SrLaZr2O6 (I-42m)

SrLaZr2O6 was modelled from SrLaTi2O6 (I-42m; itself a constructed crystal) by replacing Ti by Zr.

r2SCAN: meta-GGA DFT (our DFT code), gave the structure
HSE06: hybrid DFT (our DFT code), at the r2SCAN geometry
PBEsol: plane-wave DFT (our DFT code), relaxed for itself
MACE-MPA-0: machine-learned potential, relaxed for itself

Computing times, on virtual CPUs of a shared AMD EPYC server
Method | k-points | One run
r2SCAN (our DFT code) | 8×8×8 | 73 s on 1 CPU
r2SCAN (VASP) | 8×8×8 | not given
PBEsol (our DFT code) | 8×8×8 | 49 s on 1 CPU
r2SCAN+rVV10 (our DFT code) | 8×8×8 | 72 s on 2 CPUs
r2SCAN-L (VASP) | 8×8×8 | not given
HSE06 (our DFT code) | 8×8×8 | 62 s on 8 CPUs
MACE-MPA-0 | n/a | under 1 s on 1 CPU
One run is the wall time to compute the 10-atom cell from scratch, at fixed geometry with those k-points, plus any analysis of its bands, orbitals and charges, which differs between methods.

A machine-learned potential finds that this structure, once disturbed, distorts and gains at least 8 meV per atom. HSE06 tends to make a metal's bands too wide and its moments too large, so a GGA is often nearer to measurement. The density of states is a broadened average over interpolated bands, and can be 20% or more from the value at the Fermi level itself.

Property | Method and value
Formation energy (eV/atom) | r2SCAN gives −3.502, PBEsol gives −3.300, MACE-MPA-0 gives −3.366
Volume per atom (Å³) | r2SCAN gives 13.96, PBEsol gives 13.69, MACE-MPA-0 gives 14.32
Density of states at E_F (states/eV per atom) | r2SCAN gives 0.37, HSE06 gives 0.27, PBEsol gives 0.36
Highest phonon at Γ (cm⁻¹) | PBEsol gives 705, MACE-MPA-0 gives 600

It has no band gap in r2SCAN, and the states at the Fermi level are mainly Zr d and La f. It has none in HSE06 either.

At 0 K, PBEsol finds it unstable, with imaginary vibration at the zone centre (down to 103i cm⁻¹).

The crystal is tetragonal (I-42m). Its primitive cell in extended XYZ format, in Å:
10
Lattice="-2.8782 2.8782 4.214 2.8782 -2.8782 4.214 2.8782 2.8782 -4.214" pbc="T T T"
O 2.878 0 0
O 0 2.878 0
O 1.057 -1.057 2.149
O 1.822 1.822 2.065
O -1.057 1.057 2.149
O 1.057 1.057 6.279
Zr 2.878 0 2.107
Zr 0 2.878 2.107
Sr 0 0 0
La 0 0 4.214